Relaxed structures from a DFT study of Se on Pd's site in free-standing monolayer PdSe2 (pentagonal)

They can include metastable forms and reference structures, such as a clean host or a free molecule. Learned potentials proposed many of the starting structures, and made any amorphous part.

A slab (Pd23Se49, charge +2), relaxed in r2SCAN+rVV10:
72
Lattice="16.9274 11.692 0 -16.9274 11.692 0 0 0 18" pbc="T T F"
Se -8.474 10.167 8.039
Se -6.854 7.222 8.115
Se -1.244 7.244 8.128
Se -14.159 10.061 8.131
Se -2.838 10.174 8.119
Se -12.424 13.124 8.141
Se -6.849 13.105 8.109
Se -1.212 13.09 8.148
Se -2.824 16.022 8.148
Se -2.847 4.297 8.223
Se 10.056 7.257 8.223
Se 2.824 10.163 8.177
Se 8.455 10.161 8.225
Se 4.427 13.083 8.186
Se 10.068 13.083 8.226
Se -8.469 16.048 8.157
Se 2.805 15.99 8.18
Se 8.45 15.991 8.186
Se -1.21 18.944 8.209
Se 4.442 18.882 8.152
Se -1.225 1.428 8.272
Se 2.762 4.267 8.332
Se 4.393 7.227 8.255
Se 14.064 10.156 8.266
Pd -11.911 9.444 8.846
Pd -9.08 12.397 8.817
Pd -9.072 6.546 8.902
Pd -3.452 6.553 8.915
Pd -6.272 9.472 8.85
Pd -0.627 9.473 8.893
Pd -3.437 12.401 8.89
Pd 2.203 12.39 8.937
Pd -6.251 15.324 8.89
Pd -0.615 15.317 8.926
Pd -3.435 18.243 8.947
Pd 2.211 18.223 8.947
Pd 5.028 3.613 9.022
Pd 2.174 6.548 8.991
Pd 7.846 6.558 8.991
Pd 5.03 9.467 8.969
Pd 10.665 9.475 9.009
Pd 7.846 12.391 8.975
Pd 13.49 12.398 9.031
Pd 5.022 15.313 8.959
Pd 10.663 15.323 8.972
Pd -0.631 21.165 8.998
Pd -0.644 3.653 9.064
Se -14.658 12.316 9.398
Se -9.677 8.804 9.587
Se -4.064 8.791 9.627
Se -11.277 11.674 9.604
Se -5.662 11.702 9.623
Se 5.631 5.848 9.74
Se -5.673 5.881 9.695
Se -0.083 5.93 9.739
Se 1.586 8.799 9.696
Se -0.022 11.698 9.675
Se 5.623 11.703 9.723
Se -9.642 14.623 9.653
Se -4.035 14.629 9.658
Se 1.595 14.614 9.707
Se 7.24 14.625 9.728
Se -5.643 17.535 9.702
Se 0 17.539 9.713
Se 5.656 17.543 9.698
Se 1.608 20.46 9.722
Se -4.062 2.947 9.774
Se 7.246 8.793 9.761
Se 11.263 11.709 9.769
Se 16.765 11.695 9.84
Se -4.057 20.449 9.775
Se 1.538 3.082 9.961

A slab (Pd23Se49, charge +2, net moment 2 μB), relaxed in r2SCAN+rVV10:
72
Lattice="16.9274 11.692 0 -16.9274 11.692 0 0 0 18" pbc="T T F"
Se -14.497 12.788 7.618
Se 2.938 4.463 7.778
Se -12.152 13.06 7.803
Se -8.426 16.058 7.949
Se -1.234 7.224 8.017
Se 4.456 7.332 8.012
Se -6.86 13.064 8.034
Se -2.808 4.255 8.15
Se 10.085 7.275 8.11
Se -8.515 10.169 8.149
Se -2.822 10.161 8.063
Se -1.207 1.237 8.194
Se -6.895 7.206 8.152
Se 2.823 10.221 8.157
Se 8.446 10.195 8.164
Se -1.203 13.085 8.179
Se 10.05 13.098 8.214
Se -2.82 16.004 8.213
Se 14.064 10.065 8.305
Se 4.405 13.157 8.34
Se 8.431 16.017 8.297
Se 2.773 16.072 8.544
Se -1.184 18.913 8.468
Pd 5.103 3.678 8.604
Pd -0.534 3.544 8.695
Pd 2.237 6.574 8.711
Se 4.304 19.023 8.743
Pd -3.42 6.518 8.842
Pd 7.858 6.569 8.792
Pd -0.613 9.438 8.835
Pd -6.274 9.454 8.84
Pd -6.262 15.305 8.799
Pd 5.036 9.507 8.911
Pd -9.073 12.435 8.857
Pd -3.442 12.379 8.861
Pd -9.083 6.566 9.049
Pd 10.646 9.48 8.962
Pd 13.468 12.34 8.967
Pd 2.188 12.397 9.032
Pd 7.841 12.403 8.995
Pd 10.678 15.322 8.972
Pd -3.458 18.212 9.024
Se 1.773 2.864 9.105
Pd -0.648 15.276 9.08
Pd 5.015 15.354 9.192
Pd -0.715 21.157 9.316
Se 0.038 5.798 9.452
Se 5.628 5.867 9.493
Pd -11.958 9.539 9.454
Se -9.634 14.715 9.491
Pd 2.133 18.221 9.495
Se -4.042 8.762 9.562
Se 1.605 8.752 9.594
Se -5.669 11.687 9.583
Se -5.707 17.514 9.637
Se -4.021 2.905 9.695
Se -5.628 5.87 9.676
Se 7.252 8.771 9.653
Se -0.046 11.644 9.688
Se 11.241 11.707 9.746
Se -4.086 14.589 9.651
Se -9.635 8.828 9.766
Se 5.635 11.699 9.778
Se -11.297 11.893 9.764
Se 7.26 14.615 9.83
Se -4.12 20.422 9.806
Se -14.146 10.378 9.882
Se 1.538 14.561 9.922
Se 16.575 11.74 10.033
Se -0.131 17.448 10.026
Se 5.704 17.551 9.999
Se 1.345 20.324 10.382

A slab (Pd23Se49, charge +2, net moment 2 μB), relaxed in r2SCAN+rVV10:
72
Lattice="16.9274 11.692 0 -16.9274 11.692 0 0 0 18" pbc="T T F"
Se -14.133 10.067 8.005
Se -8.464 10.156 8
Se -12.413 13.132 8.045
Se -6.853 7.222 8.105
Se -2.83 10.159 8.107
Se -6.844 13.104 8.05
Se -1.21 13.097 8.115
Se -8.477 16.042 8.138
Se -2.834 16.026 8.099
Se 2.817 15.992 8.133
Se 4.439 18.887 8.064
Se -1.22 18.958 8.136
Se -1.222 7.24 8.194
Se 10.047 7.257 8.213
Se 2.813 10.154 8.228
Se 4.434 13.062 8.191
Se 8.45 15.98 8.163
Se -1.229 1.425 8.323
Se -2.836 4.303 8.256
Se 4.398 7.217 8.278
Se 8.439 10.155 8.254
Se 14.064 10.181 8.254
Se 10.063 13.078 8.251
Se 2.747 4.285 8.353
Pd -11.902 9.446 8.77
Pd -6.263 9.471 8.819
Pd -9.064 12.387 8.777
Pd -3.435 12.397 8.846
Pd -9.078 6.541 8.853
Pd -3.448 6.557 8.945
Pd -0.629 9.481 8.931
Pd 2.201 12.393 8.936
Pd -6.255 15.32 8.856
Pd -0.619 15.329 8.873
Pd 5.028 15.309 8.919
Pd -3.433 18.244 8.91
Pd 2.209 18.228 8.856
Pd 5.027 3.611 8.982
Pd 7.838 6.548 8.981
Pd 5.023 9.458 9.01
Pd 10.661 9.47 9.004
Pd 7.838 12.39 8.994
Pd 10.661 15.319 8.97
Pd -0.626 21.171 8.953
Pd -0.64 3.654 9.107
Pd 2.182 6.554 9.05
Pd 13.476 12.406 9.051
Se -14.689 12.353 9.188
Se -9.68 8.795 9.539
Se -11.275 11.678 9.525
Se -4.059 8.804 9.64
Se -5.663 11.702 9.569
Se -9.647 14.6 9.616
Se -4.037 14.626 9.61
Se 1.592 14.631 9.649
Se -0.004 17.56 9.636
Se 5.635 17.555 9.639
Se 1.635 20.472 9.613
Se -5.679 5.876 9.674
Se 1.576 8.8 9.743
Se -0.035 11.724 9.667
Se 7.239 14.633 9.716
Se -5.642 17.527 9.667
Se -4.049 20.448 9.742
Se -4.066 2.954 9.795
Se 5.63 5.832 9.773
Se -0.067 5.917 9.803
Se 7.241 8.768 9.778
Se 5.617 11.699 9.75
Se 11.256 11.697 9.78
Se 16.783 11.674 9.864
Se 1.552 3.076 10

A slab (Pd23Se49), relaxed in r2SCAN+rVV10:
72
Lattice="16.9274 11.692 0 -16.9274 11.692 0 0 0 18" pbc="T T F"
Se -14.098 10.037 7.982
Se -12.395 13.114 8.007
Se -8.447 10.151 8.11
Se -6.834 13.098 8.128
Se 4.435 18.886 8.143
Se -6.849 7.224 8.204
Se -2.828 10.16 8.207
Se -1.214 13.097 8.197
Se 4.424 13.074 8.246
Se -8.468 16.03 8.181
Se -2.825 16.03 8.185
Se 2.813 15.992 8.202
Se 8.455 15.989 8.243
Se -1.224 18.969 8.213
Se -1.234 7.236 8.277
Se 4.402 7.221 8.284
Se 10.05 7.254 8.253
Se 2.81 10.158 8.253
Se 8.441 10.158 8.293
Se 14.073 10.189 8.335
Se 10.06 13.077 8.314
Se -2.843 4.301 8.35
Se 2.741 4.291 8.351
Se -1.245 1.404 8.451
Pd -11.883 9.443 8.82
Pd -9.075 6.543 8.947
Pd -6.253 9.471 8.929
Pd -9.051 12.382 8.857
Pd -3.432 12.399 8.94
Pd -6.251 15.32 8.928
Pd 2.21 18.23 8.928
Pd 5.023 3.607 8.951
Pd 7.839 6.54 9.008
Pd -3.45 6.552 9.041
Pd -0.623 9.479 8.997
Pd 5.018 9.456 9.031
Se -14.727 12.394 9.001
Pd 2.201 12.393 8.992
Pd 7.834 12.387 9.044
Pd -0.616 15.331 8.954
Pd 5.025 15.308 8.989
Pd -3.436 18.248 8.98
Pd -0.621 21.18 9.045
Pd 2.192 6.557 9.064
Pd 10.653 9.466 9.059
Pd 13.453 12.404 9.136
Pd 10.654 15.316 9.058
Pd -0.642 3.652 9.176
Se -11.279 11.69 9.547
Se -9.681 8.793 9.641
Se 1.661 20.494 9.646
Se -4.053 8.798 9.742
Se -5.657 11.71 9.672
Se -0.022 11.714 9.738
Se -9.67 14.598 9.659
Se -4.038 14.628 9.692
Se 1.592 14.628 9.732
Se -5.648 17.533 9.734
Se 5.636 17.55 9.713
Se 0 17.564 9.705
Se 5.627 5.82 9.779
Se -5.677 5.871 9.783
Se 1.589 8.797 9.786
Se 7.227 8.758 9.802
Se 5.616 11.691 9.786
Se 7.23 14.626 9.778
Se -4.059 20.449 9.809
Se -4.08 2.944 9.88
Se -0.033 5.902 9.85
Se 11.235 11.689 9.86
Se 1.572 3.061 10.018
Se 16.796 11.672 9.993

A slab (Pd23Se49, charge +1, net moment 1 μB), relaxed in r2SCAN+rVV10:
72
Lattice="16.9274 11.692 0 -16.9274 11.692 0 0 0 18" pbc="T T F"
Se -14.132 10.049 8.043
Se -6.855 7.224 8.137
Se -8.459 10.16 8.058
Se -2.834 10.17 8.134
Se -12.403 13.119 8.057
Se -6.839 13.099 8.099
Se -8.465 16.04 8.147
Se 4.438 18.882 8.132
Se -2.845 4.301 8.249
Se -1.241 7.244 8.164
Se 4.4 7.226 8.236
Se 10.053 7.256 8.22
Se 2.818 10.162 8.187
Se 8.447 10.16 8.238
Se -1.216 13.096 8.153
Se 4.425 13.08 8.198
Se 10.062 13.082 8.243
Se -2.83 16.023 8.154
Se 2.809 15.991 8.179
Se 8.451 15.992 8.196
Se -1.217 18.952 8.198
Se -1.237 1.419 8.317
Se 2.758 4.282 8.302
Se 14.065 10.167 8.276
Pd -11.9 9.443 8.816
Pd -9.062 12.391 8.824
Pd -9.075 6.545 8.907
Pd -3.451 6.553 8.944
Pd -6.262 9.47 8.869
Pd -0.626 9.477 8.914
Pd -3.435 12.4 8.899
Pd 2.201 12.391 8.942
Pd -6.252 15.321 8.895
Pd -0.619 15.323 8.927
Pd 2.21 18.226 8.923
Pd 5.03 3.612 8.959
Pd 7.841 6.55 8.975
Pd 2.184 6.554 8.993
Pd 5.023 9.463 8.976
Pd 10.659 9.472 9.012
Pd 7.84 12.39 8.986
Pd 13.472 12.401 9.048
Pd 5.025 15.312 8.958
Pd 10.66 15.321 8.988
Pd -3.437 18.244 8.951
Pd -0.628 21.171 8.996
Pd -0.641 3.655 9.078
Se -14.693 12.361 9.174
Se -9.681 8.798 9.596
Se -11.274 11.681 9.559
Se -5.659 11.702 9.632
Se -9.652 14.615 9.635
Se 5.626 5.838 9.736
Se -5.672 5.877 9.711
Se -4.055 8.794 9.659
Se 1.586 8.796 9.708
Se -0.024 11.704 9.683
Se 5.62 11.696 9.733
Se -4.04 14.626 9.665
Se 1.59 14.618 9.703
Se 7.236 14.625 9.733
Se -5.648 17.533 9.702
Se 0 17.548 9.697
Se 5.646 17.547 9.694
Se 1.632 20.476 9.668
Se -4.068 2.946 9.792
Se -0.061 5.919 9.755
Se 7.235 8.775 9.759
Se 11.251 11.703 9.787
Se -4.059 20.449 9.773
Se 16.779 11.687 9.872
Se 1.558 3.088 9.957

A slab (Pd23Se49, charge +1, net moment 1 μB), relaxed in HSE06:
72
Lattice="17.0428 11.6918 0 -17.0428 11.6918 0 0 0 17" pbc="T T F"
Se -6.916 7.221 7.648
Se -14.222 10.068 7.571
Se -8.517 10.156 7.58
Se -12.518 13.102 7.599
Se -6.91 13.087 7.602
Se -8.523 16.032 7.635
Se -2.843 16.011 7.626
Se 4.46 18.884 7.628
Se -1.257 7.24 7.699
Se 10.103 7.25 7.69
Se -2.842 10.16 7.652
Se 2.839 10.154 7.708
Se 8.508 10.156 7.719
Se 14.174 10.16 7.744
Se -1.237 13.084 7.652
Se 4.44 13.073 7.695
Se 10.117 13.082 7.721
Se 2.835 15.989 7.668
Se 8.517 15.991 7.693
Se -1.234 18.945 7.664
Se -1.242 1.423 7.805
Se -2.846 4.302 7.758
Se 2.785 4.283 7.82
Se 4.41 7.222 7.751
Pd -11.986 9.441 8.318
Pd -9.132 12.39 8.323
Pd -9.141 6.542 8.39
Pd 7.891 6.548 8.44
Pd -3.477 6.552 8.439
Pd -6.308 9.468 8.358
Pd -0.631 9.476 8.422
Pd -3.464 12.396 8.373
Pd 2.213 12.391 8.427
Pd -6.303 15.318 8.355
Pd -0.628 15.319 8.386
Pd 5.055 15.309 8.426
Pd -3.462 18.239 8.391
Pd 2.224 18.225 8.387
Pd 5.061 3.612 8.452
Pd 2.193 6.553 8.504
Pd 5.055 9.461 8.463
Pd 10.73 9.469 8.455
Pd 7.893 12.389 8.452
Pd 13.569 12.396 8.499
Pd 10.732 15.317 8.458
Pd -0.638 21.164 8.454
Pd -0.642 3.655 8.573
Se -14.779 12.345 8.709
Se -9.763 8.793 9.071
Se -4.098 8.794 9.131
Se -11.345 11.676 9.055
Se -5.691 11.705 9.092
Se -9.731 14.623 9.098
Se -4.084 14.63 9.099
Se 1.586 14.625 9.149
Se -5.679 17.537 9.124
Se 0.004 17.55 9.127
Se 5.688 17.545 9.147
Se 1.618 20.471 9.125
Se -4.105 2.937 9.234
Se 5.675 5.841 9.201
Se -5.704 5.872 9.173
Se -0.054 5.916 9.249
Se 1.587 8.799 9.195
Se 7.278 8.777 9.205
Se -0.018 11.713 9.153
Se 5.67 11.699 9.185
Se 11.343 11.701 9.207
Se 7.273 14.624 9.18
Se -4.1 20.446 9.19
Se 16.906 11.684 9.315
Se 1.563 3.08 9.429

A slab (Pd23Se49), relaxed in HSE06:
72
Lattice="17.0428 11.6918 0 -17.0428 11.6918 0 0 0 17" pbc="T T F"
Se -14.186 10.037 7.517
Se -12.499 13.105 7.535
Se -8.5 10.149 7.64
Se -6.908 7.223 7.727
Se -2.839 10.158 7.73
Se -6.895 13.093 7.656
Se -1.234 13.093 7.721
Se -8.515 16.027 7.7
Se -2.836 16.025 7.709
Se 2.841 15.99 7.722
Se 4.453 18.887 7.667
Se -1.242 18.962 7.738
Se -1.252 7.235 7.796
Se 4.422 7.223 7.798
Se 10.11 7.25 7.773
Se 2.838 10.156 7.773
Se 8.509 10.156 7.812
Se 4.443 13.071 7.765
Se 10.118 13.076 7.829
Se 8.522 15.988 7.763
Se -2.852 4.3 7.861
Se 2.771 4.294 7.86
Se 14.184 10.183 7.858
Se -1.261 1.401 7.96
Pd -11.966 9.443 8.329
Pd 5.056 3.61 8.443
Pd -9.138 6.543 8.448
Pd -6.297 9.471 8.431
Pd -9.117 12.384 8.362
Pd -3.457 12.398 8.442
Pd -6.296 15.32 8.43
Pd 2.224 18.23 8.432
Pd 7.892 6.541 8.503
Pd -3.474 6.551 8.535
Pd -0.628 9.478 8.496
Pd 5.053 9.458 8.527
Se -14.823 12.392 8.501
Pd 2.216 12.394 8.49
Pd 7.889 12.389 8.54
Pd -0.621 15.329 8.455
Pd 5.059 15.309 8.485
Pd -3.461 18.246 8.481
Pd -0.625 21.177 8.55
Pd 2.207 6.558 8.556
Pd 10.727 9.466 8.554
Pd 13.549 12.404 8.628
Pd 10.728 15.316 8.552
Pd -0.646 3.652 8.665
Se -11.348 11.693 9.038
Se -9.758 8.793 9.126
Se -9.751 14.605 9.132
Se 1.659 20.492 9.137
Se 5.674 5.825 9.247
Se -4.09 8.799 9.218
Se -5.686 11.711 9.154
Se -0.012 11.716 9.215
Se -4.078 14.631 9.171
Se 1.593 14.631 9.208
Se -5.679 17.536 9.212
Se 0.009 17.563 9.186
Se 5.684 17.551 9.188
Se -4.113 2.948 9.347
Se -5.703 5.872 9.256
Se -0.022 5.902 9.321
Se 1.59 8.799 9.261
Se 7.267 8.762 9.274
Se 5.665 11.695 9.26
Se 11.325 11.693 9.329
Se 7.27 14.629 9.251
Se -4.097 20.451 9.286
Se 1.575 3.06 9.483
Se 16.928 11.678 9.463

A slab (Pd23Se49, charge -1, net moment 1 μB), relaxed in r2SCAN+rVV10:
72
Lattice="16.9274 11.692 0 -16.9274 11.692 0 0 0 18" pbc="T T F"
Se -13.956 10.162 7.839
Se -12.312 13.174 8.041
Se -8.441 10.15 8.331
Se 4.335 18.928 8.336
Se -6.858 7.234 8.427
Se -6.81 13.104 8.364
Se -8.447 16.041 8.408
Se 2.787 15.993 8.44
Se 8.453 16 8.446
Se -2.843 4.3 8.526
Se 2.741 4.295 8.513
Se -1.239 7.24 8.477
Se 4.419 7.234 8.474
Se 10.062 7.253 8.503
Se -2.834 10.161 8.452
Se 2.808 10.162 8.463
Se 8.445 10.166 8.521
Se 14.085 10.182 8.542
Se -1.22 13.088 8.452
Se 4.409 13.082 8.467
Se 10.06 13.078 8.526
Se -2.821 16.027 8.475
Se -1.228 18.924 8.496
Se -1.219 1.384 8.642
Pd -11.893 9.479 8.941
Se -14.62 12.266 8.877
Pd -9.04 12.392 9.045
Pd 5.033 3.622 9.102
Pd -9.097 6.556 9.132
Pd -3.451 6.545 9.243
Pd 7.842 6.547 9.234
Pd 2.209 6.56 9.229
Pd -6.254 9.471 9.168
Pd -0.625 9.474 9.22
Pd 5.019 9.465 9.238
Pd -3.435 12.391 9.202
Pd 2.197 12.388 9.225
Pd -6.245 15.323 9.187
Pd -0.616 15.316 9.235
Pd 5.011 15.321 9.185
Pd 2.166 18.216 9.218
Pd -0.634 3.644 9.336
Pd 10.655 9.471 9.29
Pd 7.833 12.399 9.26
Pd 13.476 12.398 9.344
Pd 10.655 15.317 9.259
Pd -3.447 18.24 9.257
Pd -0.628 21.136 9.276
Se -11.297 11.731 9.642
Se -9.723 8.8 9.835
Se -9.682 14.597 9.846
Se -5.664 11.705 9.923
Se 5.601 17.581 9.864
Se 5.622 5.826 9.98
Se -5.675 5.865 9.986
Se -0.006 5.878 10.007
Se -4.054 8.783 9.975
Se 1.593 8.786 9.985
Se 7.221 8.763 10.019
Se -0.02 11.699 9.977
Se 5.614 11.701 10
Se -4.042 14.618 9.968
Se 1.602 14.615 9.989
Se 7.22 14.644 9.975
Se -5.662 17.535 10.008
Se -0.02 17.539 10.018
Se 1.604 20.445 9.965
Se -4.055 20.463 10.037
Se -4.068 2.946 10.066
Se 11.25 11.696 10.07
Se 0.016 23.32 10.075
Se 1.58 3.047 10.161

A slab (Pd23Se49, charge -1, net moment 1 μB), relaxed in r2SCAN+rVV10:
72
Lattice="16.9274 11.692 0 -16.9274 11.692 0 0 0 18" pbc="T T F"
Se -14.036 10.096 7.916
Se -12.393 13.123 8.027
Se -8.433 10.154 8.12
Se 4.44 18.903 8.098
Se -6.838 7.23 8.232
Se -6.818 13.097 8.163
Se -8.463 16.021 8.231
Se -2.83 16.028 8.234
Se 2.821 15.975 8.187
Se 8.463 15.987 8.244
Se -1.247 18.96 8.194
Se 10.053 7.252 8.283
Se -2.834 10.158 8.277
Se 2.797 10.15 8.322
Se 8.44 10.163 8.311
Se 14.027 10.207 8.295
Se -1.218 13.087 8.253
Se 4.422 13.061 8.267
Se 10.064 13.074 8.324
Se -2.856 4.313 8.387
Se -1.226 7.234 8.37
Se 4.401 7.217 8.358
Se -1.26 1.409 8.45
Se 2.762 4.286 8.498
Pd -11.861 9.456 8.801
Pd -9.071 6.541 8.94
Pd -9.035 12.38 8.885
Pd 2.211 18.231 8.873
Pd 5.06 3.592 9.029
Pd 7.847 6.535 9.047
Pd -6.25 9.473 8.973
Se -14.726 12.395 8.996
Pd -3.436 12.395 9.003
Pd 2.201 12.395 9.035
Pd -6.244 15.321 8.972
Pd -0.607 15.327 8.979
Pd 5.033 15.303 8.975
Pd -3.444 18.253 9.001
Pd -0.657 21.197 8.985
Pd -3.454 6.557 9.104
Pd -0.629 9.486 9.084
Pd 5.011 9.462 9.082
Pd 10.649 9.469 9.082
Pd 7.838 12.394 9.062
Pd 13.439 12.409 9.142
Pd 10.654 15.315 9.075
Pd -0.664 3.64 9.211
Pd 2.193 6.557 9.16
Se 1.643 20.508 9.512
Se -9.673 8.789 9.642
Se -11.27 11.689 9.555
Se -5.664 11.714 9.73
Se -9.629 14.579 9.731
Se 1.607 14.642 9.742
Se 0.004 17.578 9.685
Se 5.627 17.56 9.672
Se 5.647 5.822 9.841
Se -5.685 5.865 9.815
Se -4.061 8.8 9.81
Se 7.233 8.757 9.825
Se -0.018 11.725 9.802
Se 5.622 11.701 9.817
Se -4.039 14.626 9.752
Se 7.237 14.634 9.784
Se -5.648 17.538 9.772
Se -4.055 20.462 9.81
Se -4.085 2.942 9.913
Se -0.035 5.878 9.929
Se 1.582 8.807 9.867
Se 11.228 11.693 9.885
Se 16.801 11.67 9.973
Se 1.513 2.995 10.084

A slab (Pd23Se49, charge -1, net moment 1 μB), relaxed in HSE06:
72
Lattice="17.0428 11.6918 0 -17.0428 11.6918 0 0 0 17" pbc="T T F"
Se -14.12 10.095 7.455
Se -12.498 13.099 7.548
Se 4.459 18.902 7.62
Se -8.482 10.147 7.656
Se -6.878 13.093 7.699
Se 2.848 15.976 7.708
Se -1.266 18.953 7.723
Se -6.896 7.229 7.754
Se 10.116 7.245 7.792
Se 2.824 10.149 7.839
Se -2.845 10.156 7.805
Se 8.507 10.158 7.819
Se 14.137 10.206 7.815
Se -1.239 13.083 7.778
Se 4.439 13.06 7.78
Se 10.12 13.074 7.832
Se -8.509 16.012 7.757
Se -2.841 16.024 7.758
Se 8.528 15.986 7.756
Se -2.871 4.315 7.895
Se -1.246 7.233 7.896
Se 4.418 7.216 7.873
Se -1.277 1.407 7.961
Se 2.785 4.288 8.012
Pd -11.94 9.452 8.312
Pd -9.132 6.541 8.439
Pd -9.099 12.377 8.396
Pd 2.228 18.233 8.375
Pd 5.091 3.591 8.514
Pd 7.901 6.537 8.533
Pd -6.292 9.472 8.478
Se -14.819 12.392 8.495
Pd -3.46 12.395 8.51
Pd 2.215 12.395 8.529
Pd 7.891 12.393 8.544
Pd -6.287 15.321 8.481
Pd -0.612 15.327 8.479
Pd 5.064 15.304 8.466
Pd -3.468 18.249 8.503
Pd -0.659 21.194 8.497
Pd -3.48 6.556 8.6
Pd -0.634 9.485 8.585
Pd 5.043 9.463 8.571
Pd 10.721 9.467 8.564
Pd 13.53 12.41 8.629
Pd 10.725 15.315 8.564
Pd -0.674 3.64 8.7
Pd 2.204 6.555 8.655
Se -11.342 11.69 9.046
Se 1.646 20.506 9.002
Se -9.746 8.784 9.129
Se 5.676 17.559 9.143
Se -5.691 11.712 9.214
Se -9.707 14.579 9.211
Se -4.075 14.631 9.233
Se 1.607 14.643 9.215
Se 7.275 14.633 9.246
Se 0.014 17.578 9.162
Se 5.696 5.83 9.301
Se -5.714 5.865 9.288
Se -4.097 8.8 9.292
Se 1.582 8.808 9.339
Se 7.272 8.758 9.287
Se -0.007 11.727 9.277
Se 5.672 11.705 9.28
Se 11.314 11.695 9.343
Se -5.682 17.544 9.252
Se -4.097 20.467 9.278
Se -4.124 2.949 9.374
Se -0.026 5.878 9.406
Se 16.933 11.686 9.448
Se 1.509 2.993 9.545

A slab (Pd23Se49, charge -2), relaxed in r2SCAN+rVV10:
72
Lattice="16.9274 11.692 0 -16.9274 11.692 0 0 0 18" pbc="T T F"
Se -13.807 10.12 7.471
Se -12.203 13.266 7.796
Se 2.754 4.323 8.422
Se 4.433 7.27 8.506
Se -8.426 10.141 8.461
Se -14.583 12.088 8.456
Se -6.766 13.103 8.539
Se -8.396 16.053 8.496
Se 4.193 18.953 8.526
Se -6.865 7.24 8.61
Se -1.246 7.246 8.644
Se 2.789 10.188 8.619
Se 8.459 10.181 8.645
Se 8.452 16.022 8.612
Se -1.189 1.346 8.721
Se -2.837 4.3 8.657
Se 10.093 7.25 8.662
Se -2.833 10.167 8.718
Se 14.121 10.153 8.674
Se 4.37 13.111 8.659
Se 10.063 13.085 8.664
Se 2.728 16.021 8.742
Se -1.226 13.08 8.774
Se -2.803 16.011 8.806
Se -1.215 18.849 8.814
Pd -11.911 9.494 8.897
Pd 5.049 3.652 9.003
Pd -9.038 12.406 9.077
Pd -9.125 6.581 9.274
Pd 2.232 6.555 9.25
Pd 7.85 6.551 9.314
Pd 5.016 9.48 9.335
Pd -0.6 3.616 9.373
Pd -3.448 6.533 9.419
Pd -6.261 9.467 9.367
Pd -0.617 9.456 9.442
Pd 10.663 9.476 9.432
Pd 7.833 12.409 9.395
Pd -6.241 15.323 9.387
Pd 4.985 15.344 9.37
Pd 10.659 15.315 9.407
Se -11.352 11.792 9.466
Pd -3.447 12.38 9.494
Pd 2.188 12.386 9.467
Pd 13.514 12.377 9.468
Pd -3.459 18.227 9.533
Pd -0.63 21.088 9.479
Pd -0.615 15.299 9.598
Pd 2.118 18.232 9.582
Se -9.716 14.602 9.844
Se -9.789 8.836 9.936
Se 1.651 2.967 10.021
Se 5.61 5.821 9.99
Se -16.667 11.558 9.969
Se 5.569 17.622 9.995
Se 0.052 5.825 10.068
Se 1.621 8.747 10.118
Se 7.214 8.758 10.106
Se -5.698 11.696 10.147
Se 5.618 11.703 10.136
Se 7.207 14.653 10.117
Se -4.049 2.926 10.183
Se -5.675 5.852 10.153
Se -4.069 8.757 10.197
Se 11.275 11.699 10.192
Se -5.699 17.541 10.228
Se -4.051 20.485 10.204
Se -0.006 11.66 10.252
Se -4.075 14.604 10.258
Se 1.618 14.596 10.309
Se -0.043 17.522 10.412
Se 1.461 20.386 10.529

A slab (Pd23Se49, charge -2), relaxed in r2SCAN+rVV10:
72
Lattice="16.9274 11.692 0 -16.9274 11.692 0 0 0 18" pbc="T T F"
Se -13.814 10.121 7.466
Se -12.209 13.271 7.786
Se 2.748 4.331 8.417
Se -14.59 12.092 8.446
Se 4.427 7.279 8.512
Se -8.431 10.146 8.452
Se -6.769 13.111 8.536
Se -8.399 16.061 8.495
Se 4.185 18.957 8.53
Se -6.872 7.244 8.604
Se -1.251 7.253 8.645
Se 2.784 10.195 8.636
Se 8.444 16.025 8.616
Se -1.196 1.351 8.717
Se -2.843 4.306 8.654
Se 10.088 7.257 8.672
Se -2.836 10.174 8.723
Se 8.453 10.187 8.66
Se 14.114 10.157 8.681
Se 4.364 13.116 8.681
Se 10.056 13.088 8.673
Se -1.229 13.087 8.791
Se -2.807 16.016 8.82
Se 2.721 16.025 8.76
Se -1.221 18.853 8.827
Pd -11.917 9.499 8.891
Pd 5.044 3.657 8.995
Pd -9.042 12.411 9.067
Pd -9.13 6.586 9.272
Pd 2.226 6.561 9.253
Pd 7.844 6.556 9.319
Pd -0.606 3.621 9.368
Pd -3.454 6.539 9.417
Pd -6.267 9.472 9.361
Pd 5.011 9.486 9.35
Pd 10.658 9.482 9.445
Pd 7.827 12.415 9.41
Pd -6.247 15.329 9.39
Pd 4.98 15.35 9.386
Pd 10.653 15.32 9.409
Pd -0.622 9.461 9.451
Se -11.357 11.797 9.454
Pd -3.453 12.385 9.502
Pd 2.182 12.391 9.488
Pd 13.509 12.382 9.471
Pd -3.465 18.232 9.545
Pd -0.635 21.094 9.485
Pd -0.62 15.305 9.617
Pd 2.112 18.239 9.594
Se -9.722 14.606 9.837
Se -9.794 8.844 9.93
Se 1.646 2.971 10.012
Se 5.604 5.822 9.989
Se -16.671 11.565 9.965
Se 5.565 17.63 10.001
Se 0.046 5.829 10.067
Se -5.681 5.858 10.149
Se 1.614 8.75 10.129
Se 7.208 8.761 10.118
Se -5.707 11.7 10.145
Se 7.204 14.66 10.129
Se -4.054 2.933 10.183
Se -4.077 8.762 10.195
Se 5.614 11.707 10.156
Se 11.271 11.706 10.201
Se -5.705 17.545 10.237
Se -4.055 20.491 10.214
Se -0.013 11.663 10.269
Se -4.083 14.608 10.268
Se 1.612 14.602 10.33
Se -0.049 17.53 10.428
Se 1.456 20.395 10.534
